Relaxed structures from a DFT study of an adlayer of Me-amd on Ni/Si-terminated NiSi(010) (axes b < a < c)

They can include metastable forms and reference structures, such as a clean host or a free molecule. Learned potentials proposed many of the starting structures, and made any amorphous part.

A slab (C12H27N6Ni60Si60), relaxed in rev-vdW-DF2 with the first 48 atoms held:
165
Lattice="15.2252 0 0 -4.7476 11.3801 0 0 0 25" pbc="T T F"
Ni 6.304 1.151 6
Ni 13.917 1.151 6
Ni 0.941 2.584 6
Ni 8.554 2.584 6
Si 3.21 2.788 6
Si 10.822 2.788 6
Si -1.292 3.429 6
Si 6.32 3.429 6
Ni 2.184 4.944 6
Ni 9.797 4.944 6
Ni 4.434 6.378 6
Ni 12.046 6.378 6
Si -0.91 6.582 6
Si 6.702 6.582 6
Si 2.2 7.222 6
Si 9.813 7.222 6
Ni -1.936 8.738 6
Ni 5.677 8.738 6
Ni 0.314 10.171 6
Ni 7.926 10.171 6
Si 2.582 10.375 6
Si 10.195 10.375 6
Si -1.92 11.015 6
Si 5.693 11.015 6
Si 4.785 0.365 7.682
Si 12.397 0.365 7.682
Si 0.283 1.005 7.682
Si 7.895 1.005 7.682
Ni 2.552 1.209 7.682
Ni 10.164 1.209 7.682
Ni 4.801 2.643 7.682
Ni 12.414 2.643 7.682
Si 0.665 4.158 7.682
Si 8.277 4.158 7.682
Si 3.775 4.798 7.682
Si 11.388 4.798 7.682
Ni -1.569 5.003 7.682
Ni 6.044 5.003 7.682
Ni 0.681 6.436 7.682
Ni 8.294 6.436 7.682
Si 4.157 7.952 7.682
Si 11.77 7.952 7.682
Si -0.345 8.592 7.682
Si 7.268 8.592 7.682
Ni 1.924 8.796 7.682
Ni 9.537 8.796 7.682
Ni -3.439 10.229 7.682
Ni 4.174 10.229 7.682
Si 6.32 3.394 9.343
Ni 12.067 6.349 9.346
Si 6.657 6.602 9.318
Si 9.856 7.188 9.303
Ni -1.94 8.72 9.316
Ni 5.654 8.761 9.344
Ni 7.904 10.173 9.327
Si 10.158 10.396 9.296
Si -1.901 11.011 9.329
Ni 6.315 1.118 9.406
Ni 13.886 1.157 9.367
Ni 0.913 2.597 9.402
Ni 8.568 2.568 9.399
Si 3.19 2.779 9.352
Si 10.84 2.754 9.384
Si -1.335 3.435 9.376
Ni 2.168 4.946 9.408
Ni 9.816 4.914 9.382
Ni 4.404 6.391 9.397
Si -0.892 6.568 9.38
Si 2.157 7.228 9.386
Ni 0.318 10.143 9.365
Si 2.595 10.337 9.38
Si 5.679 11.043 9.384
Ni 8.289 6.475 10.905
Ni 9.562 8.786 10.914
Ni -3.436 10.215 10.899
Si 4.707 0.363 10.991
Si 0.318 0.921 10.969
Si 7.985 0.944 11.028
Si 0.578 4.223 11.033
Si 8.229 4.215 10.986
Si 3.836 4.743 10.993
Ni 6.075 4.978 11.018
Si 4.141 8.014 11.049
Si 11.743 7.955 10.986
Si -0.409 8.597 11.045
Si 7.302 8.607 10.985
Si 12.424 0.333 11.063
Ni 2.565 1.199 11.06
Ni 4.781 2.633 11.062
Ni 12.384 2.639 11.128
Si 11.415 4.812 11.068
Ni -1.58 5.002 11.109
Ni 1.898 8.763 11.116
Ni 4.191 10.246 11.106
Ni 10.239 1.186 11.167
Ni 0.621 6.498 11.16
Ni 6.291 1.04 12.417
Ni 0.896 2.546 12.436
Ni 2.176 4.92 12.428
Ni 4.463 6.338 12.438
Ni 13.999 0.985 12.53
Ni 8.494 2.601 12.462
Ni 9.71 4.999 12.475
Ni 0.152 10.174 12.528
Si 6.312 3.295 12.64
Ni 11.916 6.426 12.589
Si 6.708 6.671 12.566
Ni 5.717 8.69 12.554
Ni -2.079 8.767 12.585
Ni 8.041 10.066 12.583
Si 3.156 2.878 12.661
Si 10.748 2.947 12.714
Si -1.29 3.248 12.674
Si -1.091 6.725 12.685
Si 2.341 7.176 12.703
Si 9.782 7.285 12.666
Si 2.421 10.33 12.671
Si 10.326 10.329 12.701
Si 5.904 10.901 12.707
Si -1.976 11.005 12.721
H 8.454 0.422 14.449
N 3.665 2.679 14.447
N 5.802 3.678 14.398
N 13.474 3.67 14.423
H 0.034 4.733 14.426
N 2.837 9.918 14.434
N 11.273 2.836 14.507
H 7.537 4.85 14.476
N 2.236 7.643 14.512
H 1.698 1.99 14.642
H 9.259 2.356 14.726
H 2.043 5.576 14.71
C 4.763 3.144 15.063
C 12.399 3.249 15.105
C 2.525 8.806 15.113
C -0.663 4.314 15.164
C 6.842 4.367 15.177
C 3.316 11.084 15.181
C 2.586 2.131 15.282
C 10.153 2.445 15.369
C 2.038 6.466 15.366
H 7.249 0.208 15.734
H 2.852 1.144 15.693
H -0.096 3.597 15.782
H 7.433 3.668 15.792
H -1.04 5.137 15.79
H 6.407 5.15 15.817
H 10.334 1.471 15.851
H 1.073 6.504 15.897
H 4.13 10.812 15.87
H 2.311 2.818 16.098
H 9.936 3.209 16.132
H 2.859 6.345 16.09
C 4.809 3.078 16.569
C 12.441 3.266 16.612
C 2.531 8.854 16.62
H 4.4 2.124 16.924
H 11.94 2.383 17.025
H 5.827 3.179 16.952
H 13.466 3.279 16.989
H 4.198 3.882 17.015
H 11.922 4.158 17.003
H 1.76 8.197 17.038
H 3.506 8.52 17.015
H 2.349 9.868 16.988

A slab (C12H27N6Ni60Si60), relaxed in rev-vdW-DF2 with the first 48 atoms held:
165
Lattice="15.2252 0 0 -4.7476 11.3801 0 0 0 25" pbc="T T F"
Ni 6.304 1.151 6
Ni 13.917 1.151 6
Ni 0.941 2.584 6
Ni 8.554 2.584 6
Si 3.21 2.788 6
Si 10.822 2.788 6
Si -1.292 3.429 6
Si 6.32 3.429 6
Ni 2.184 4.944 6
Ni 9.797 4.944 6
Ni 4.434 6.378 6
Ni 12.046 6.378 6
Si -0.91 6.582 6
Si 6.702 6.582 6
Si 2.2 7.222 6
Si 9.813 7.222 6
Ni -1.936 8.738 6
Ni 5.677 8.738 6
Ni 0.314 10.171 6
Ni 7.926 10.171 6
Si 2.582 10.375 6
Si 10.195 10.375 6
Si -1.92 11.015 6
Si 5.693 11.015 6
Si 4.785 0.365 7.682
Si 12.397 0.365 7.682
Si 0.283 1.005 7.682
Si 7.895 1.005 7.682
Ni 2.552 1.209 7.682
Ni 10.164 1.209 7.682
Ni 4.801 2.643 7.682
Ni 12.414 2.643 7.682
Si 0.665 4.158 7.682
Si 8.277 4.158 7.682
Si 3.775 4.798 7.682
Si 11.388 4.798 7.682
Ni -1.569 5.003 7.682
Ni 6.044 5.003 7.682
Ni 0.681 6.436 7.682
Ni 8.294 6.436 7.682
Si 4.157 7.952 7.682
Si 11.77 7.952 7.682
Si -0.345 8.592 7.682
Si 7.268 8.592 7.682
Ni 1.924 8.796 7.682
Ni 9.537 8.796 7.682
Ni -3.439 10.229 7.682
Ni 4.174 10.229 7.682
Si 6.32 3.394 9.343
Ni 12.067 6.349 9.346
Si 6.657 6.602 9.317
Si 9.856 7.188 9.303
Ni -1.94 8.72 9.316
Ni 5.654 8.761 9.344
Ni 7.904 10.173 9.327
Si 10.158 10.396 9.296
Si -1.901 11.011 9.329
Ni 6.315 1.118 9.406
Ni 13.886 1.157 9.367
Ni 0.913 2.597 9.402
Ni 8.568 2.568 9.399
Si 3.19 2.779 9.352
Si 10.84 2.754 9.384
Si -1.335 3.435 9.376
Ni 2.168 4.946 9.408
Ni 9.816 4.914 9.382
Ni 4.404 6.391 9.397
Si -0.891 6.568 9.381
Si 2.157 7.228 9.386
Ni 0.318 10.143 9.365
Si 2.595 10.337 9.38
Si 5.679 11.043 9.384
Ni 8.289 6.475 10.905
Ni 9.562 8.786 10.914
Ni -3.436 10.215 10.9
Si 4.706 0.363 10.991
Si 0.318 0.921 10.969
Si 7.985 0.944 11.028
Si 0.578 4.223 11.033
Si 8.229 4.215 10.986
Si 3.836 4.743 10.994
Ni 6.075 4.978 11.018
Si 4.141 8.014 11.049
Si 11.743 7.955 10.986
Si -0.409 8.597 11.045
Si 7.302 8.607 10.985
Si 12.424 0.333 11.063
Ni 2.565 1.199 11.06
Ni 4.781 2.633 11.062
Ni 12.384 2.639 11.128
Si 11.415 4.812 11.068
Ni -1.58 5.002 11.11
Ni 1.898 8.763 11.116
Ni 4.192 10.246 11.106
Ni 10.24 1.186 11.167
Ni 0.621 6.498 11.16
Ni 6.291 1.04 12.417
Ni 0.896 2.546 12.436
Ni 2.176 4.92 12.429
Ni 4.463 6.338 12.438
Ni 13.999 0.985 12.53
Ni 8.494 2.601 12.462
Ni 9.71 4.999 12.475
Ni 0.152 10.174 12.528
Si 6.312 3.295 12.64
Ni 11.916 6.426 12.589
Si 6.708 6.671 12.566
Ni 5.717 8.69 12.554
Ni -2.079 8.767 12.586
Ni 8.041 10.066 12.583
Si 3.156 2.878 12.661
Si 10.748 2.947 12.714
Si -1.29 3.248 12.674
Si -1.091 6.725 12.685
Si 2.342 7.176 12.703
Si 9.782 7.285 12.666
Si 2.422 10.331 12.671
Si 10.326 10.329 12.701
Si 5.904 10.901 12.707
Si -1.976 11.005 12.72
N 3.665 2.679 14.447
N 5.802 3.678 14.398
N 13.473 3.671 14.423
H 0.034 4.733 14.425
N 2.837 9.918 14.434
H 8.454 0.422 14.45
N 11.272 2.837 14.507
H 7.537 4.852 14.477
N 2.235 7.643 14.512
H 1.698 1.99 14.643
H 9.259 2.357 14.726
H 2.045 5.576 14.71
C 4.763 3.144 15.063
C 12.399 3.25 15.105
C 2.523 8.806 15.114
C -0.662 4.314 15.163
C 6.842 4.367 15.177
C 3.313 11.085 15.182
C 2.586 2.13 15.282
C 10.152 2.446 15.369
C 2.037 6.466 15.366
H 7.245 0.21 15.731
H 2.853 1.143 15.692
H 10.334 1.471 15.85
H -0.096 3.595 15.781
H 7.434 3.667 15.79
H -1.039 5.136 15.791
H 6.407 5.148 15.819
H 1.071 6.503 15.895
H 4.125 10.813 15.874
H 2.312 2.816 16.099
H 9.935 3.209 16.132
H 2.857 6.346 16.092
C 4.81 3.076 16.569
C 12.441 3.268 16.612
C 2.524 8.856 16.62
H 4.401 2.122 16.924
H 11.938 2.386 17.026
H 5.828 3.175 16.951
H 13.466 3.281 16.989
H 4.201 3.88 17.016
H 11.922 4.161 17.002
H 1.755 8.197 17.036
H 3.5 8.526 17.018
H 2.338 9.87 16.987

A slab (C12H27N6Ni60Si60), relaxed in rev-vdW-DF2 with the first 48 atoms held:
165
Lattice="15.2252 0 0 -4.7476 11.3801 0 0 0 25" pbc="T T F"
Ni 6.304 1.151 6
Ni 13.917 1.151 6
Ni 0.941 2.584 6
Ni 8.554 2.584 6
Si 3.21 2.788 6
Si 10.822 2.788 6
Si -1.292 3.429 6
Si 6.32 3.429 6
Ni 2.184 4.944 6
Ni 9.797 4.944 6
Ni 4.434 6.378 6
Ni 12.046 6.378 6
Si -0.91 6.582 6
Si 6.702 6.582 6
Si 2.2 7.222 6
Si 9.813 7.222 6
Ni -1.936 8.738 6
Ni 5.677 8.738 6
Ni 0.314 10.171 6
Ni 7.926 10.171 6
Si 2.582 10.375 6
Si 10.195 10.375 6
Si -1.92 11.015 6
Si 5.693 11.015 6
Si 4.785 0.365 7.682
Si 12.397 0.365 7.682
Si 0.283 1.005 7.682
Si 7.895 1.005 7.682
Ni 2.552 1.209 7.682
Ni 10.164 1.209 7.682
Ni 4.801 2.643 7.682
Ni 12.414 2.643 7.682
Si 0.665 4.158 7.682
Si 8.277 4.158 7.682
Si 3.775 4.798 7.682
Si 11.388 4.798 7.682
Ni -1.569 5.003 7.682
Ni 6.044 5.003 7.682
Ni 0.681 6.436 7.682
Ni 8.294 6.436 7.682
Si 4.157 7.952 7.682
Si 11.77 7.952 7.682
Si -0.345 8.592 7.682
Si 7.268 8.592 7.682
Ni 1.924 8.796 7.682
Ni 9.537 8.796 7.682
Ni -3.439 10.229 7.682
Ni 4.174 10.229 7.682
Si -1.291 3.373 9.315
Ni 4.445 6.352 9.346
Ni 12.022 6.377 9.32
Si -0.948 6.624 9.286
Si 2.24 7.179 9.294
Si 2.579 10.393 9.338
Ni 13.937 1.115 9.403
Ni 6.274 1.159 9.363
Ni 0.965 2.556 9.368
Ni 8.523 2.584 9.4
Si 3.232 2.752 9.389
Si 10.794 2.788 9.353
Si 6.274 3.434 9.376
Ni 2.202 4.909 9.367
Ni 9.78 4.946 9.378
Si 6.703 6.558 9.36
Si 9.809 7.241 9.375
Ni 5.683 8.733 9.368
Ni -1.972 8.757 9.362
Ni 0.291 10.183 9.367
Ni 7.934 10.171 9.406
Si 10.215 10.328 9.391
Si -1.946 11.042 9.395
Si 5.684 11.011 9.361
Si 0.611 4.205 10.947
Ni -1.57 5.014 10.87
Ni 0.675 6.461 10.894
Ni 1.932 8.779 10.909
Si 4.777 0.374 11.047
Si 12.345 0.44 11.013
Si 7.893 0.929 10.997
Si 0.374 0.974 11.041
Ni 12.377 2.699 11.048
Si 8.199 4.199 11.026
Si 11.416 4.802 11.002
Ni 8.301 6.443 11.043
Si 4.114 7.976 10.977
Si -0.32 8.513 10.954
Si 7.328 8.54 11.011
Ni 10.155 1.196 11.078
Ni 4.757 2.663 11.147
Si 3.778 4.825 11.079
Ni 6.033 4.989 11.099
Si 11.778 7.914 11.057
Ni -3.433 10.206 11.13
Ni 4.157 10.248 11.065
Ni 2.619 1.177 11.209
Ni 9.603 8.757 11.151
Ni 13.91 1.197 12.437
Ni 8.44 2.543 12.446
Ni 7.907 10.175 12.442
Ni 6.314 0.99 12.548
Ni 0.903 2.635 12.481
Ni 9.782 4.857 12.487
Ni 2.05 5.039 12.48
Ni -1.85 8.512 12.529
Ni 5.653 8.744 12.459
Ni 0.291 10.057 12.466
Si -1.197 3.489 12.597
Ni 12.1 6.287 12.571
Ni 4.367 6.443 12.55
Si 10.692 2.766 12.663
Si 3.125 2.983 12.715
Si 6.3 3.261 12.714
Si -0.813 6.447 12.7
Si 6.619 6.701 12.651
Si 9.931 7.084 12.72
Si 2.233 7.302 12.678
Si 2.528 10.291 12.709
Si 10.153 10.514 12.705
Si -1.886 10.776 12.709
Si 5.785 11.001 12.688
N 11.083 2.31 14.429
N 10.291 0.092 14.475
N 3.604 3.113 14.523
N 5.875 3.765 14.453
H 12.171 4.097 14.538
N 10.64 10.267 14.492
N -2.324 10.955 14.514
H 7.938 4.052 14.611
H 5.109 9.432 14.674
H 8.579 9.956 14.671
H 4.29 0.491 14.753
H 1.712 2.277 14.847
C 10.617 1.238 15.09
C 4.698 3.657 15.086
C -3.416 10.454 15.122
C 11.618 3.432 15.216
C 7.037 4.255 15.212
C 9.485 9.827 15.291
C 5.112 10.337 15.305
C -1.132 11.229 15.337
C 2.407 2.957 15.368
H 6.985 5.345 15.372
H 1.877 3.912 15.512
H 9.553 8.757 15.551
H -0.577 10.306 15.574
H 10.818 4.034 15.68
H 4.085 10.477 15.68
H 12.32 3.078 15.985
H 5.803 10.159 16.144
H 7.139 3.733 16.177
H 9.364 10.437 16.201
H 3.348 0.372 16.266
H 2.661 2.518 16.345
C 4.588 4.204 16.488
C 10.458 1.314 16.588
H 5.293 5.027 16.64
C -3.319 10.078 16.581
H 3.579 4.586 16.674
H 11.243 9.237 16.81
H -2.298 9.784 16.842
H 9.565 0.764 16.907
H 10.364 2.349 16.927
H 11.324 0.865 17.102
H 4.804 3.43 17.243
H -3.608 10.92 17.232

A slab (C12H27N6Ni60Si60), relaxed in rev-vdW-DF2 with the first 48 atoms held:
165
Lattice="15.2252 0 0 -4.7476 11.3801 0 0 0 25" pbc="T T F"
Ni 6.304 1.151 6
Ni 13.917 1.151 6
Ni 0.941 2.584 6
Ni 8.554 2.584 6
Si 3.21 2.788 6
Si 10.822 2.788 6
Si -1.292 3.429 6
Si 6.32 3.429 6
Ni 2.184 4.944 6
Ni 9.797 4.944 6
Ni 4.434 6.378 6
Ni 12.046 6.378 6
Si -0.91 6.582 6
Si 6.702 6.582 6
Si 2.2 7.222 6
Si 9.813 7.222 6
Ni -1.936 8.738 6
Ni 5.677 8.738 6
Ni 0.314 10.171 6
Ni 7.926 10.171 6
Si 2.582 10.375 6
Si 10.195 10.375 6
Si -1.92 11.015 6
Si 5.693 11.015 6
Si 4.785 0.365 7.682
Si 12.397 0.365 7.682
Si 0.283 1.005 7.682
Si 7.895 1.005 7.682
Ni 2.552 1.209 7.682
Ni 10.164 1.209 7.682
Ni 4.801 2.643 7.682
Ni 12.414 2.643 7.682
Si 0.665 4.158 7.682
Si 8.277 4.158 7.682
Si 3.775 4.798 7.682
Si 11.388 4.798 7.682
Ni -1.569 5.003 7.682
Ni 6.044 5.003 7.682
Ni 0.681 6.436 7.682
Ni 8.294 6.436 7.682
Si 4.157 7.952 7.682
Si 11.77 7.952 7.682
Si -0.345 8.592 7.682
Si 7.268 8.592 7.682
Ni 1.924 8.796 7.682
Ni 9.537 8.796 7.682
Ni -3.439 10.229 7.682
Ni 4.174 10.229 7.682
Ni 13.893 1.167 9.341
Si 6.307 3.407 9.349
Si 6.663 6.588 9.325
Si 9.841 7.188 9.31
Ni 0.327 10.145 9.333
Si 10.163 10.402 9.314
Si -1.9 11.008 9.341
Ni 6.297 1.13 9.365
Ni 0.93 2.578 9.361
Ni 8.555 2.57 9.394
Si 3.201 2.77 9.356
Si 10.83 2.761 9.373
Si -1.326 3.449 9.381
Ni 2.167 4.937 9.398
Ni 9.813 4.912 9.381
Ni 4.403 6.387 9.389
Ni 12.067 6.353 9.364
Si -0.897 6.564 9.375
Si 2.165 7.218 9.372
Ni -1.925 8.72 9.375
Ni 5.655 8.755 9.364
Ni 7.902 10.189 9.376
Si 2.603 10.341 9.377
Si 5.677 11.032 9.373
Ni 8.293 6.46 10.94
Ni 9.554 8.79 10.934
Ni -3.453 10.242 10.946
Si 4.745 0.336 10.998
Si 7.927 0.941 11.001
Si 0.3 0.959 10.987
Si 0.6 4.165 11.009
Si 8.216 4.212 10.988
Si 3.83 4.742 10.995
Ni 6.062 4.997 11.039
Si 4.113 8.006 11.037
Si 11.707 7.973 10.975
Si 7.307 8.559 10.971
Si 12.421 0.404 11.069
Ni 2.581 1.173 11.059
Ni 10.194 1.186 11.12
Ni 4.775 2.628 11.067
Ni 12.401 2.662 11.103
Si 11.435 4.778 11.053
Ni -1.545 5 11.14
Ni 0.635 6.455 11.12
Si -0.329 8.606 11.059
Ni 1.926 8.778 11.088
Ni 4.181 10.259 11.118
Ni 8.416 2.586 12.444
Ni 2.18 4.831 12.434
Ni 6.274 1.088 12.454
Ni 0.955 2.525 12.479
Ni 9.749 4.942 12.462
Ni 4.406 6.355 12.459
Ni 11.973 6.409 12.52
Ni -2.036 8.734 12.487
Ni 5.695 8.725 12.487
Ni 7.973 10.096 12.485
Ni 13.978 1.066 12.578
Si 6.665 6.692 12.597
Ni 0.242 10.175 12.588
Si 3.204 2.825 12.708
Si 10.648 2.812 12.664
Si -1.158 3.313 12.697
Si 6.272 3.336 12.659
Si -0.982 6.711 12.726
Si 2.215 7.066 12.664
Si 9.824 7.228 12.663
Si 10.225 10.376 12.675
Si 2.482 10.453 12.694
Si -1.908 10.961 12.692
Si 5.853 10.984 12.722
N 11.048 2.389 14.428
N 5.816 3.684 14.431
N 1.766 7.405 14.436
N 10.441 0.112 14.513
N 3.698 2.658 14.497
H 11.985 4.242 14.468
H 7.525 4.895 14.504
N -0.456 6.611 14.517
H 3.549 8.47 14.494
H 1.719 2.005 14.704
H -2.503 6.282 14.767
H 5.505 9.428 14.756
C 10.703 1.285 15.107
C 4.801 3.118 15.104
C 0.695 6.96 15.11
C 11.528 3.55 15.185
C 6.905 4.309 15.197
C 2.891 7.951 15.203
C 2.615 2.122 15.335
C -1.592 6.287 15.391
C 5.447 10.334 15.383
H 2.869 1.127 15.735
H 7.562 3.555 15.667
H 10.707 4.094 15.687
H 3.492 7.161 15.687
H 4.446 10.378 15.841
H 12.295 3.257 15.918
H -1.479 5.292 15.851
H 6.513 4.997 15.961
H 2.547 8.68 15.952
H 2.358 2.808 16.157
H -1.74 7.05 16.169
H 6.218 10.238 16.163
C 10.624 1.359 16.611
C 4.893 3 16.604
C 0.78 6.867 16.614
H 4.438 2.064 16.945
H 5.931 3.021 16.946
H 1.816 6.749 16.947
H 9.813 0.728 16.99
H 10.448 2.384 16.952
H 0.203 6.013 16.985
H 11.562 1.005 17.071
H 4.356 3.828 17.097
H 0.373 7.775 17.089

A slab (C16H36N8Ni60Si60), relaxed in rev-vdW-DF2 with the first 48 atoms held:
180
Lattice="15.2252 0 0 -4.7476 11.3801 0 0 0 25" pbc="T T F"
Ni 6.304 1.151 6
Ni 13.917 1.151 6
Ni 0.941 2.584 6
Ni 8.554 2.584 6
Si 3.21 2.788 6
Si 10.822 2.788 6
Si -1.292 3.429 6
Si 6.32 3.429 6
Ni 2.184 4.944 6
Ni 9.797 4.944 6
Ni 4.434 6.378 6
Ni 12.046 6.378 6
Si -0.91 6.582 6
Si 6.702 6.582 6
Si 2.2 7.222 6
Si 9.813 7.222 6
Ni -1.936 8.738 6
Ni 5.677 8.738 6
Ni 0.314 10.171 6
Ni 7.926 10.171 6
Si 2.582 10.375 6
Si 10.195 10.375 6
Si -1.92 11.015 6
Si 5.693 11.015 6
Si 4.785 0.365 7.682
Si 12.397 0.365 7.682
Si 0.283 1.005 7.682
Si 7.895 1.005 7.682
Ni 2.552 1.209 7.682
Ni 10.164 1.209 7.682
Ni 4.801 2.643 7.682
Ni 12.414 2.643 7.682
Si 0.665 4.158 7.682
Si 8.277 4.158 7.682
Si 3.775 4.798 7.682
Si 11.388 4.798 7.682
Ni -1.569 5.003 7.682
Ni 6.044 5.003 7.682
Ni 0.681 6.436 7.682
Ni 8.294 6.436 7.682
Si 4.157 7.952 7.682
Si 11.77 7.952 7.682
Si -0.345 8.592 7.682
Si 7.268 8.592 7.682
Ni 1.924 8.796 7.682
Ni 9.537 8.796 7.682
Ni -3.439 10.229 7.682
Ni 4.174 10.229 7.682
Ni 6.289 1.15 9.347
Si 6.679 6.574 9.334
Si 9.814 7.227 9.348
Ni 13.916 1.145 9.38
Ni 0.948 2.567 9.35
Ni 8.541 2.573 9.39
Si 3.217 2.755 9.371
Si 10.809 2.776 9.359
Si -1.323 3.429 9.363
Si 6.3 3.425 9.355
Ni 2.178 4.927 9.391
Ni 9.796 4.934 9.362
Ni 4.421 6.379 9.377
Ni 12.05 6.363 9.35
Si -0.91 6.566 9.355
Si 2.186 7.206 9.354
Ni -1.946 8.732 9.391
Ni 5.666 8.748 9.355
Ni 0.314 10.164 9.362
Ni 7.92 10.178 9.395
Si 2.593 10.355 9.363
Si 10.194 10.356 9.369
Si -1.939 11.02 9.379
Si 5.675 11.025 9.364
Si 4.766 0.384 10.991
Si 12.346 0.43 11.012
Si 7.897 0.94 10.992
Si 0.345 0.979 10.998
Si 0.582 4.161 10.97
Si 8.218 4.201 10.994
Si 3.842 4.758 10.996
Si 11.415 4.782 11.014
Ni 8.296 6.446 10.974
Si 11.69 7.948 10.992
Si 4.128 8.006 11.009
Si -0.281 8.538 10.981
Si 7.31 8.536 10.978
Ni 10.157 1.196 11.098
Ni 4.789 2.651 11.095
Ni 12.382 2.687 11.078
Ni -1.557 4.998 11.077
Ni 6.073 5 11.068
Ni 0.656 6.44 11.077
Ni 1.956 8.778 11.061
Ni 9.563 8.778 11.09
Ni -3.457 10.236 11.093
Ni 4.171 10.263 11.088
Ni 2.605 1.175 11.155
Ni 8.421 2.568 12.447
Ni 2.153 4.873 12.376
Ni -1.951 8.626 12.395
Ni 7.914 10.152 12.431
Ni 6.276 1.075 12.496
Ni 13.915 1.134 12.451
Ni 0.934 2.572 12.476
Ni 9.762 4.888 12.473
Ni 4.406 6.381 12.458
Ni 12 6.361 12.513
Ni 5.687 8.735 12.472
Ni 0.263 10.137 12.458
Si 6.669 6.701 12.649
Si 2.217 7.09 12.645
Si 10.662 2.783 12.661
Si 3.184 2.891 12.699
Si 6.289 3.323 12.696
Si -1.178 3.365 12.689
Si -0.94 6.636 12.709
Si 9.832 7.131 12.717
Si 2.498 10.44 12.693
Si 10.159 10.478 12.69
Si -1.906 10.845 12.686
Si 5.805 10.998 12.705
N 11.04 2.36 14.435
N 1.766 7.402 14.43
N 10.414 0.092 14.51
N 3.624 3.021 14.523
N 5.858 3.782 14.451
H 11.982 4.208 14.487
N -0.434 6.557 14.513
H 3.528 8.498 14.491
N 10.64 10.221 14.48
N -2.331 10.928 14.515
H 7.907 4.167 14.581
H 5.495 9.406 14.74
H 8.575 9.965 14.669
H 4.299 0.424 14.782
H 1.726 2.18 14.803
H -2.478 6.224 14.762
C 10.676 1.261 15.111
C 4.7 3.588 15.097
C 0.71 6.927 15.106
C -3.413 10.389 15.107
C 11.511 3.519 15.199
C 7.012 4.286 15.213
C 2.885 7.959 15.197
C 9.482 9.795 15.28
C -1.129 11.142 15.336
C 2.422 2.837 15.351
H 6.911 5.36 15.441
C -1.564 6.211 15.382
C 5.417 10.31 15.37
H 1.891 3.791 15.521
H 9.517 8.717 15.512
H -0.58 10.2 15.516
H 10.684 4.067 15.687
H 3.505 7.174 15.669
H -1.452 5.204 15.817
H 4.407 10.341 15.811
H 12.265 3.224 15.945
H 2.533 8.673 15.958
H 7.167 3.709 16.14
H -1.704 6.952 16.186
H 6.172 10.221 16.168
H 9.387 10.389 16.204
H 3.37 0.233 16.3
H 2.662 2.368 16.318
C 4.592 4.051 16.53
C -3.3 9.94 16.545
C 10.567 1.339 16.614
C 0.809 6.81 16.609
H 5.282 4.876 16.731
H 11.245 9.105 16.745
H 3.576 4.395 16.752
H -2.28 9.61 16.77
H 10.372 2.363 16.945
H 1.849 6.703 16.931
H 9.753 0.701 16.977
H 0.245 5.942 16.971
H 11.498 0.998 17.099
H 0.397 7.704 17.11
H 4.829 3.235 17.234
H -3.552 10.754 17.246
